Relaxed structures from a DFT study of interstitial O near the interface of SiO2 on Si3N4

They can include metastable forms and reference structures, such as a clean host or a free molecule. Learned potentials proposed many of the starting structures, and made any amorphous part.

A periodic cell (H11N81O76Si97, charge +2), relaxed in HSE06:
265
Lattice="11.3 0 0 0 11.3 0 0.0291 0.0511 25.4063" pbc="T T T"
O 6.312 10.146 0.128
Si 6.878 8.625 0.218
N 1.836 6.497 0.334
Si 3.222 9.737 0.29
O 10.512 10.585 0.325
O 9.012 5.895 0.359
N 10.737 7.878 0.419
Si 9.66 2.25 0.682
O 4.996 5.932 0.795
N 4.204 8.376 0.792
N 1.692 9.273 0.887
O 11.096 2.957 0.977
Si 1.171 2.035 1.061
Si 6.13 4.81 1.068
N 3.784 11.144 1.094
N 8.308 3.079 1.262
Si 3.498 3.845 1.314
Si 5.518 10.905 1.272
Si 10.032 6.624 1.37
N 6.28 1.029 1.622
O 2.569 2.563 1.689
N 5.104 3.518 1.724
N 9.293 0.876 1.847
N 6.637 7.966 1.813
Si 1.569 6.159 1.947
Si 10.645 11.119 1.87
N 11.25 5.537 1.958
Si 7.792 1.588 2.053
N 0.699 0.882 2.216
N 2.751 4.985 2.342
Si 5.042 8.414 2.343
N 7.125 5.283 2.417
Si 1.325 9.192 2.575
Si 5.536 2.159 2.705
Si 8.058 3.897 2.753
N 5.217 10.047 2.796
Si 7.414 6.925 2.912
N 9.169 7.105 2.873
H 10.295 9.05 2.912
N 11.004 9.774 2.865
Si 3.769 11.001 2.874
N 1.516 7.547 3.088
N 7.103 2.549 3.402
Si 11.032 4.626 3.374
H 3.665 6.855 3.439
N 2.4 10.173 3.544
N 4.319 1.253 3.615
N 0.907 3.423 3.725
N 9.542 3.879 3.651
N 4.412 7.491 3.671
Si 0.717 1.695 3.804
Si 2.412 4.228 3.828
H 9.708 1.698 3.93
N 10.476 1.304 4.446
Si 9.686 6.72 4.488
N 11.188 5.994 4.603
N 6.846 7.352 4.562
Si 1.369 6.899 4.712
N 2.413 5.626 4.757
N 1.945 1.129 4.915
Si 3.512 1.831 5.04
H 7.525 2.557 5.045
N 3.477 3.499 4.975
N 8.508 5.544 5.128
Si 5.258 7.218 5.123
Si 1.883 10.703 5.111
Si 9.195 4.045 5.358
N 0.308 10.399 5.697
Si 10.277 0.314 5.751
N 8.182 2.766 5.831
N 9.276 7.78 5.806
Si 3.341 4.954 5.946
Si 7.81 6.83 5.886
N 4.873 5.689 6.003
N 1.889 7.629 6.242
N 8.894 10.672 6.232
H 11.078 4.881 6.259
N 3.045 10.127 6.311
N 5.075 8.28 6.544
N 10.368 4.224 6.567
N 4.137 1.503 6.659
Si 3.359 8.479 6.811
Si 9.288 9.056 6.852
H 5.484 10.661 6.946
Si 4.101 11.137 7.178
N 10.648 0.847 7.311
Si 7.632 2.772 7.385
N 2.413 5.062 7.436
Si 5.795 5.341 7.401
N 7.03 6.569 7.379
Si 0.269 10.616 7.393
N 6.114 3.606 7.542
N 7.689 9.157 7.733
Si 7.98 10.841 7.683
N 6.943 1.075 7.823
Si 1.892 6.709 7.768
Si 6.32 8.124 7.841
Si 4.765 2.554 7.896
N 10.674 9.265 7.976
N 1.51 0.178 8.188
Si 10.416 3.816 8.187
N 0.721 3.087 8.312
N 3.2 7.652 8.349
N 5.901 1.24 8.505
Si 0.424 1.456 8.451
N 8.96 2.858 8.465
Si 2.149 3.926 8.701
N 4.941 5.511 8.855
N 0.632 6.898 8.947
N 3.908 10.896 8.926
N 3.526 2.893 9.044
N 8.655 0.068 9.137
Si 0.166 8.523 9.305
Si 4.316 6.974 9.469
N 5.64 8.099 9.467
Si 9.276 1.618 9.617
N 10.331 4.805 9.565
H 5.368 4.974 9.599
Si 2.307 10.975 9.572
Si 5.194 0.2 9.787
N 1.542 9.503 9.907
N 10.906 1.258 9.983
H 9.417 4.933 9.971
N 1.803 4.755 10.181
Si 0.333 5.684 10.218
N 6.428 10.541 10.286
N 2.113 1.045 10.745
Si 3.412 2.208 10.706
Si 7.926 11.252 10.705
O 4.785 1.326 10.835
N 10.783 8.568 10.876
Si 5.897 9.011 10.896
N 8.28 1.658 10.993
N 3.873 6.469 11.059
H 8.741 6.834 11.119
Si 0.435 0.855 11.434
Si 2.95 5.012 11.43
Si 1.019 9.159 11.501
N 11.188 6.18 11.84
Si 9.915 7.404 11.795
N 3.591 3.46 11.854
N 4.484 9.122 11.913
O 7.095 8.709 11.952
N 8.638 10.816 12.207
Si 3.722 7.618 12.342
N 0.759 10.634 12.283
N 1.984 8.008 12.396
Si 8.966 1.236 12.522
N 10.661 1.647 12.622
O 2.243 5.444 12.827
O 5.538 4.708 12.998
Si 1.126 6.602 12.97
Si 7.423 9.934 13.031
N 6.056 11.045 13.04
N 9.567 8.091 13.321
Si 4.582 10.206 13.326
Si 4.467 3.524 13.393
O 3.177 11.014 13.428
H 10.208 8.84 13.559
O 7.943 1.67 13.701
O 5.309 2.205 13.712
N 4.603 7.043 13.773
Si 1.607 10.715 13.774
O 7.396 6.735 13.896
Si 6.433 1.121 14.011
Si 5.956 5.949 13.959
Si 0.053 1.92 14.162
O 1.12 3.12 14.227
O 0.774 6.879 14.528
Si 8.37 7.9 14.538
O 0.9 0.603 14.556
O 3.53 3.756 14.716
O 1.387 9.421 14.678
N 7.55 9.422 14.66
N 4.819 9.536 14.905
O 10.198 2.154 15.232
Si 4.46 7.914 15.265
O 6.154 5.159 15.362
O 6.366 0.486 15.502
Si 2.16 3.295 15.486
Si 1.454 8.025 15.481
Si 6.258 10.153 15.669
O 2.981 7.654 15.817
O 9.067 7.722 15.971
O 2.334 1.863 16.268
O 5.568 7.393 16.343
O 1.456 4.371 16.505
Si 10.192 1.961 16.837
Si 6.265 5.968 16.758
O 10.415 5.753 16.868
O 0.762 8.224 16.907
O 8.699 1.522 17.174
O 0.033 0.918 17.27
Si 9.237 6.775 17.274
O 6.116 9.925 17.269
Si 1.637 0.87 17.406
O 7.748 6.119 17.382
Si 0.139 4.65 17.455
O 1.93 10.551 17.485
O 10.548 3.324 17.585
O 5.39 5.119 17.767
Si 1.184 9.237 18.123
O 4.628 2.769 18.374
Si 7.917 1.776 18.556
O 7.217 3.236 18.564
Si 5.793 10.748 18.645
O 6.789 0.681 18.714
Si 5.744 3.887 18.74
O 9.618 7.513 18.672
O 4.337 0.136 18.771
O 2.219 1.54 18.758
O 11.064 9.693 18.751
O 0.533 5.102 18.933
Si 3.788 1.618 19.145
O 2.073 8.383 19.197
Si 9.943 8.845 19.557
O 8.994 1.508 19.718
O 8.531 9.585 19.778
O 6.003 9.825 19.961
O 5.707 4.592 20.183
O 3.83 6.562 20.221
Si 0.721 4.972 20.528
Si 2.497 7.464 20.485
O 3.9 2.096 20.68
O 1.822 3.806 20.735
O 1.311 6.436 20.947
Si 7.348 9.841 20.868
Si 4.825 5.599 21.086
O 10.575 8.742 21.059
Si 8.939 0.987 21.247
O 10.642 4.546 21.319
Si 3.12 3.237 21.512
O 7.643 11.319 21.513
O 10.218 0.064 21.592
O 2.874 8.466 21.714
O 8.95 2.396 22.049
O 3.972 4.538 21.974
O 5.798 6.508 21.977
O 7.268 8.699 22.014
Si 10.824 9.966 22.12
O 1.102 10.272 22.351
Si 10.031 3.536 22.466
O 2.654 2.456 22.823
Si 6.816 7.384 22.858
Si 2.18 9.228 22.944
O 11.274 2.672 23.013
O 8.098 6.474 23.273
O 10.124 9.478 23.491
Si 1.399 2.937 23.676
O 9.325 4.302 23.714
O 1.445 4.616 23.764
O 1.278 8.168 23.787
O 3.69 6.542 23.991
O 3.207 9.849 24.054
Si 8.334 5.355 24.426
N 6.124 7.776 24.384
Si 2.551 5.505 24.561
H 9.597 1.787 24.728
O 1.502 1.891 24.916
O 6.923 4.768 25.02
Si 4.712 7.165 25.115
Si 9.965 9.272 25.07
O 3.365 4.244 25.18
Si 1.092 8.004 25.371
O 8.456 8.886 25.372

A periodic cell (H22N162O151Si194, charge +1, net moment 1 μB), relaxed in HSE06:
529
Lattice="11.3 11.3 0 -11.3 11.3 0 0.0291 0.0511 25.4063" pbc="T T T"
O 6.316 10.144 0.142
O -5 10.162 0.124
Si -4.431 8.643 0.22
Si 6.879 8.623 0.244
O -2.277 5.905 0.341
N 1.825 6.502 0.333
Si -8.088 9.743 0.304
Si 3.233 9.735 0.3
O -0.794 10.599 0.323
O 10.511 10.587 0.326
N -0.568 7.89 0.405
O -2.289 17.205 0.374
N 1.804 17.78 0.356
N -0.573 19.172 0.448
Si -1.645 2.262 0.684
Si -1.66 13.557 0.697
O 5.007 5.927 0.798
N -7.105 8.383 0.796
N 4.208 8.372 0.808
O 4.997 17.235 0.783
N 1.693 9.285 0.876
N 1.683 20.569 0.892
O -0.204 2.968 0.955
O -0.211 14.253 0.957
Si 1.166 2.042 1.061
N 3.793 11.144 1.093
N -7.525 11.158 1.089
Si 1.163 13.335 1.063
Si -5.161 16.102 1.089
Si 6.132 16.116 1.066
N -2.987 3.101 1.268
Si 3.494 3.849 1.326
Si -5.792 10.922 1.274
Si 5.526 10.91 1.286
N -2.994 14.398 1.298
Si 3.491 15.146 1.323
Si -1.274 6.641 1.37
Si -1.282 17.917 1.418
N -5.029 12.344 1.623
N 6.287 12.339 1.619
O 2.565 2.565 1.682
O 2.565 13.859 1.683
N -6.201 14.821 1.732
N 5.103 14.825 1.715
N -4.674 7.98 1.803
N 6.641 7.962 1.833
N -2.027 12.177 1.833
N 9.285 12.186 1.825
Si -0.669 11.134 1.878
Si 10.639 11.135 1.879
N -0.064 5.55 1.964
Si 1.558 6.167 1.952
N -0.082 16.813 2.008
Si 1.536 17.442 1.975
Si -3.519 12.898 2.077
Si 7.794 12.908 2.06
N 0.693 0.896 2.213
N 0.692 12.184 2.211
N 2.735 4.987 2.338
N 2.732 16.277 2.342
N -4.175 5.303 2.405
Si -6.266 8.431 2.352
Si 5.046 8.414 2.369
N -4.18 16.581 2.44
Si 1.324 9.211 2.572
Si 1.314 20.494 2.587
Si -5.774 13.462 2.727
Si 5.535 13.467 2.705
Si -3.244 3.917 2.764
N -2.138 7.152 2.847
N -6.093 10.066 2.791
N 5.221 10.052 2.803
Si -3.257 15.191 2.808
Si -3.894 6.948 2.919
H -1.008 9.057 2.911
N -0.3 9.78 2.851
Si -7.54 11.029 2.882
Si 3.771 11.009 2.882
N -2.14 18.392 2.917
N -0.306 21.084 2.862
Si -3.894 18.22 2.954
H -1.02 20.369 2.951
N 1.508 7.564 3.069
N 1.486 18.844 3.101
Si -0.284 4.656 3.401
N -4.215 13.845 3.418
N 7.098 13.867 3.394
H 3.629 18.194 3.444
H 3.651 6.872 3.459
N -8.909 10.19 3.52
N 2.402 10.181 3.54
Si -0.306 15.912 3.451
N -6.992 12.575 3.636
N 4.323 12.559 3.605
N 0.888 3.444 3.728
N -1.771 3.903 3.674
N -6.901 7.503 3.666
N 4.418 7.484 3.685
N 0.889 14.716 3.734
N -1.797 15.147 3.737
Si 0.719 1.709 3.818
Si 2.393 4.253 3.844
Si 0.709 12.989 3.815
Si 2.395 15.523 3.834
H -1.565 1.881 4.097
H -1.571 13.156 4.053
N -0.823 1.297 4.445
N -0.834 12.586 4.433
Si -1.625 6.787 4.476
N -4.476 7.422 4.541
Si -1.635 17.991 4.549
N -0.131 6.039 4.601
N 6.838 7.344 4.59
N 2.417 5.676 4.733
Si 1.361 6.938 4.708
N -0.126 17.28 4.65
Si 1.356 18.194 4.738
N 2.406 16.925 4.753
N -9.344 12.444 4.906
N 1.955 12.438 4.895
N 3.485 14.805 4.948
N 3.425 3.53 5.003
N -2.84 5.625 5.045
Si 3.519 13.138 5.045
Si -6.054 7.242 5.127
Si -9.406 10.717 5.102
Si 1.891 10.719 5.121
Si -7.778 13.166 5.105
H 7.544 13.867 5.061
Si 5.248 7.193 5.155
H -3.871 13.763 5.201
N -2.826 16.823 5.171
Si -2.162 4.14 5.378
Si -2.226 15.284 5.463
N 0.316 10.426 5.687
N 0.324 21.703 5.676
N -2.03 7.836 5.795
Si -1.036 11.635 5.774
Si 10.297 11.602 5.759
N 8.196 14.118 5.828
Si -3.502 6.903 5.869
Si 3.361 16.254 5.933
Si -3.509 18.12 5.934
N -2.035 19.061 5.851
Si 3.299 4.995 5.966
N 4.86 5.667 6.027
N -3.224 13.997 5.964
N 4.887 16.996 5.977
N 1.861 7.712 6.206
N 8.922 10.666 6.241
N 1.891 18.924 6.248
N -8.253 10.121 6.261
N 3.071 10.166 6.302
N -2.402 10.713 6.265
H -0.315 16.154 6.303
H -0.44 5.157 6.401
H -5.763 10.672 6.425
N -6.235 8.286 6.544
N 5.062 8.276 6.542
N 4.143 12.816 6.635
N -1.009 15.485 6.614
N -1.097 4.429 6.651
N -7.139 12.828 6.686
Si -7.943 8.501 6.817
Si 3.355 8.52 6.796
Si -2.039 9.115 6.868
Si -1.998 20.365 6.881
H 5.489 10.652 6.956
Si -7.038 11.124 6.972
Si 4.131 11.166 7.195
N -0.599 0.839 7.312
N -0.608 12.171 7.314
N 2.268 5.189 7.375
N -4.27 6.598 7.354
Si 0.287 10.636 7.388
Si 7.617 14.014 7.38
N 2.445 16.348 7.425
Si -5.519 16.567 7.437
Si 5.815 16.646 7.383
N -4.306 17.85 7.406
Si 0.338 21.928 7.385
Si -3.833 13.804 7.548
N 6.126 14.921 7.519
N -5.245 14.844 7.647
Si 1.816 6.813 7.745
N -3.622 9.191 7.72
N 7.68 9.164 7.717
Si -3.338 10.924 7.747
Si 7.976 10.874 7.684
N 6.946 12.375 7.673
Si 6.313 8.126 7.841
Si -4.972 8.16 7.837
Si 1.921 17.989 7.762
N -4.526 12.191 7.919
Si 4.813 13.823 7.894
N -0.605 9.284 7.954
N -0.552 20.561 7.955
N -9.698 11.509 8.144
Si -6.632 13.843 8.084
Si -1.005 3.862 8.224
N 1.544 11.48 8.19
Si -0.951 15.049 8.228
N 0.586 3.16 8.253
N 3.153 7.712 8.334
N 0.724 14.401 8.304
N 3.218 18.939 8.34
Si 0.503 1.495 8.401
N -2.346 2.795 8.468
N 5.938 12.578 8.524
Si 0.467 12.767 8.458
N -2.367 14.053 8.504
Si 1.954 4.075 8.626
N -7.104 10.842 8.698
Si 2.166 15.212 8.691
N 4.879 5.531 8.847
N 4.974 16.835 8.844
N 0.562 6.955 8.939
N 3.946 10.928 8.946
N -8.045 14.392 8.873
N 0.659 18.186 8.935
N 3.551 14.188 9.038
N 8.761 11.25 9.134
N -2.472 11.194 9.202
Si -5.659 11.675 9.237
Si 0.137 8.584 9.315
Si 0.273 19.844 9.272
Si 4.274 7.002 9.438
Si -8.725 10.966 9.424
Si -6.95 6.993 9.461
N -5.654 8.143 9.465
N 5.609 8.116 9.456
N -1.087 4.894 9.585
Si 2.346 10.985 9.578
Si -1.981 12.803 9.608
Si 9.366 12.812 9.559
N -0.979 16.092 9.578
H -6.058 16.268 9.606
H 5.392 16.279 9.578
N -6.233 13.158 9.709
Si 5.271 11.562 9.766
N 1.696 20.824 9.839
N 1.543 9.527 9.923
N -0.265 1.268 9.95
N -0.324 12.585 9.998
H -1.847 16.112 10.091
H -1.896 4.755 10.17
N 1.692 4.835 10.159
Si 0.239 5.754 10.216
N 1.827 16.054 10.173
Si 0.343 16.971 10.192
N 6.453 10.541 10.294
N -4.863 10.655 10.304
Si -7.765 13.596 10.408
Si -3.289 11.193 10.696
Si 7.994 11.199 10.655
N -8.933 12.296 10.65
Si 3.454 13.508 10.698
Si -5.429 9.138 10.849
N 2.158 12.345 10.766
N -0.522 8.615 10.899
Si 5.886 9.028 10.877
O 4.815 12.629 10.869
N -0.383 19.926 10.855
N 3.832 6.491 11.029
N -2.947 12.903 11.002
N 8.387 12.898 10.954
H -2.473 18.26 11.007
H -2.588 6.91 11.148
N 3.911 17.774 11.055
Si 0.613 0.852 11.352
Si 2.905 5.016 11.351
Si 0.481 12.169 11.434
Si 2.977 16.32 11.413
Si 1.169 20.494 11.438
Si 1.027 9.177 11.51
N -7.668 14.768 11.707
Si -1.304 18.774 11.735
Si -1.404 7.463 11.813
N 3.632 14.773 11.848
N -0.081 17.507 11.812
N -0.157 6.22 11.862
O 7.069 8.684 11.948
O -4.243 8.758 11.925
N 4.474 9.135 11.911
N -6.823 9.159 11.915
N -10.387 10.661 12.239
N 8.675 10.762 12.185
Si -7.526 7.631 12.329
Si 3.715 7.626 12.319
N 0.793 10.647 12.307
N -2.625 10.79 12.252
N 1.981 8.01 12.405
N 2.044 19.315 12.387
Si -2.3 12.509 12.52
Si 9.052 12.473 12.467
N -0.547 1.592 12.571
N -0.601 12.936 12.64
O 2.221 5.419 12.78
O 2.264 16.745 12.815
O -5.741 16.026 12.937
Si 1.162 17.921 12.936
Si 1.123 6.598 12.954
Si -3.878 9.947 13.019
Si 7.436 9.921 12.995
N 6.08 11.041 13.034
N -5.235 11.062 13.043
O 5.594 16.02 12.993
N -1.718 8.145 13.349
Si -6.704 10.23 13.317
Si 4.599 10.218 13.311
Si -6.821 14.828 13.259
N -1.695 19.407 13.28
Si 4.521 14.829 13.368
H -1.142 8.962 13.519
O 3.207 11.044 13.46
O -8.066 11.091 13.49
H -1.084 20.179 13.522
O 8.017 12.929 13.649
O -5.958 13.524 13.598
O -3.325 12.971 13.705
O 5.387 13.528 13.708
N 4.616 7.043 13.751
N -6.65 7.052 13.77
Si -9.63 10.733 13.767
Si 1.638 10.726 13.787
O -3.862 6.758 13.916
Si -5.33 17.249 13.915
O -3.877 18.024 13.877
Si -5.3 5.964 13.95
Si -4.847 12.447 13.976
Si 6.499 12.419 13.974
Si 0.083 1.883 14.117
O 1.136 3.095 14.193
Si 0.086 13.21 14.164
O 1.164 14.404 14.226
O 0.812 6.865 14.53
O 0.811 18.192 14.504
Si -2.897 19.199 14.489
O 3.549 3.737 14.61
Si -2.914 7.948 14.554
N 7.577 9.411 14.633
O -10.389 11.873 14.578
O 0.922 11.894 14.6
O 1.438 9.424 14.691
N -3.753 9.451 14.665
O 3.581 15.05 14.705
O 1.459 20.726 14.66
N -6.473 9.547 14.904
N 4.845 9.539 14.893
O -1.08 2.133 15.185
Si 4.49 7.915 15.24
O -1.061 13.478 15.242
Si -6.804 7.921 15.257
O -5.14 16.456 15.324
Si 2.198 3.293 15.418
O -5.108 5.172 15.358
Si 1.493 8.018 15.468
O -4.954 11.834 15.485
O 6.426 11.789 15.476
Si 2.21 14.593 15.469
Si 1.5 19.33 15.455
Si -5.042 10.195 15.645
Si 6.295 10.156 15.631
O 3.02 7.648 15.822
O 3.019 18.94 15.818
O -2.188 19.02 15.925
O -2.222 7.771 15.997
O -8.922 13.178 16.239
O 5.603 7.396 16.321
O 2.386 13.169 16.273
O 1.496 4.376 16.449
O -5.702 7.404 16.352
O 1.496 15.662 16.5
Si -4.997 5.98 16.749
Si -5.001 17.268 16.712
Si -1.08 1.975 16.787
O -0.84 5.791 16.849
Si -1.073 13.277 16.838
O -0.837 17.063 16.849
O 0.799 8.223 16.899
O 0.801 19.542 16.883
O 6.15 9.936 17.241
O -2.565 12.831 17.18
O 8.732 12.84 17.16
Si -2.027 18.081 17.229
O 0.064 0.95 17.259
Si -2.03 6.795 17.269
O -5.164 9.964 17.253
O 0.068 12.24 17.287
O -3.511 17.41 17.33
Si 0.18 4.664 17.399
O -3.511 6.119 17.379
Si -9.631 12.192 17.373
Si 1.673 12.18 17.397
Si 0.177 15.955 17.44
O -0.737 3.355 17.51
O -9.349 10.572 17.484
O 1.957 10.56 17.486
O -0.729 14.641 17.594
O -5.86 16.43 17.748
O 5.439 16.425 17.765
Si 1.208 9.242 18.107
Si 1.206 20.549 18.104
O -6.635 14.09 18.377
O 4.666 14.081 18.384
Si 7.957 13.078 18.546
Si -5.481 10.771 18.63
Si 5.828 10.752 18.615
Si -3.349 13.091 18.557
O 7.256 14.538 18.586
O -4.044 14.553 18.574
O -1.665 18.82 18.638
O -1.651 7.511 18.683
O -0.212 9.695 18.74
O -4.484 12.004 18.723
O 6.829 11.982 18.7
O -9.051 12.868 18.728
Si -5.518 15.209 18.733
Si 5.784 15.198 18.744
O -0.216 20.993 18.741
O 4.376 11.449 18.759
O -6.937 11.458 18.766
O 2.253 12.845 18.756
O 0.574 5.079 18.893
O 0.563 16.412 18.923
Si -7.487 12.939 19.133
Si 3.821 12.926 19.143
O 2.095 8.395 19.192
O 2.086 19.696 19.193
Si -1.34 20.141 19.54
Si -1.329 8.851 19.556
O -2.275 12.818 19.722
O 9.033 12.793 19.708
O -2.743 9.588 19.779
O 8.548 9.578 19.771
O -5.271 9.842 19.945
O 6.025 9.826 19.935
O 3.841 6.568 20.219
O -5.566 15.919 20.175
O 5.733 15.911 20.185
O 3.836 17.868 20.214
Si 0.734 4.967 20.493
Si 2.506 7.469 20.477
Si 0.734 16.276 20.518
Si 2.504 18.772 20.481
O 1.839 3.811 20.723
O -7.388 13.404 20.674
O 3.918 13.401 20.682
O 1.836 15.11 20.727
O 1.314 6.436 20.912
Si -3.932 9.849 20.861
Si 7.36 9.838 20.856
O 1.319 17.741 20.94
O -0.72 20.033 21.049
Si 4.841 5.61 21.084
O -0.695 8.757 21.057
Si 4.835 16.91 21.081
Si -2.337 12.298 21.25
Si 8.957 12.281 21.239
O -0.648 4.542 21.281
O -0.646 15.85 21.31
Si 3.131 3.243 21.508
O -3.633 11.326 21.508
O 7.652 11.32 21.495
Si 3.13 14.541 21.51
O 10.222 11.348 21.606
O -1.057 11.377 21.594
O 2.876 8.462 21.714
O 2.873 19.76 21.723
O 3.992 4.54 21.962
O -5.507 6.529 21.974
O 5.804 6.521 21.982
O -4.031 8.71 22.006
O 7.269 8.704 22.01
O 8.966 13.696 22.03
O 3.986 15.843 21.963
Si -0.455 9.978 22.127
O -2.339 13.708 22.05
Si -0.478 21.244 22.131
Si -1.26 3.546 22.447
O 1.124 10.281 22.358
O 1.099 21.552 22.357
Si -1.258 14.851 22.471
O -8.64 13.766 22.817
O 2.659 13.765 22.82
Si -4.49 7.402 22.863
Si 6.819 7.395 22.874
O -0.014 2.691 22.997
Si -9.124 9.211 22.962
Si 2.193 9.224 22.952
O -0.016 13.983 23.008
O -3.209 6.489 23.267
O -3.201 17.783 23.284
O -1.168 9.493 23.488
O -1.173 20.753 23.502
Si 1.407 2.95 23.678
O -1.979 4.324 23.676
Si 1.407 14.246 23.683
O -1.966 15.625 23.709
O 1.457 4.628 23.753
O 1.28 8.169 23.783
O 1.449 15.924 23.758
O 1.273 19.453 23.805
O 3.695 6.546 24.001
O 3.671 17.854 24.005
O -8.101 9.847 24.061
O 3.227 9.837 24.056
Si -2.965 5.366 24.419
N -5.188 7.794 24.379
N 6.125 7.782 24.395
Si -2.962 16.665 24.444
Si 2.552 5.513 24.573
Si 2.539 16.812 24.583
H -1.719 1.82 24.721
H -1.749 13.124 24.732
O 1.502 1.9 24.91
O 1.508 13.195 24.914
O -4.375 4.776 25.009
O -4.37 16.068 25.029
Si -6.594 7.178 25.123
Si 4.717 7.164 25.133
Si -1.339 9.288 25.072
Si -1.334 20.567 25.092
O 3.361 4.248 25.187
O 3.356 15.546 25.184
O -2.855 8.901 25.345
Si 1.089 8.014 25.372
O 8.452 8.886 25.371
Si 1.08 19.296 25.394
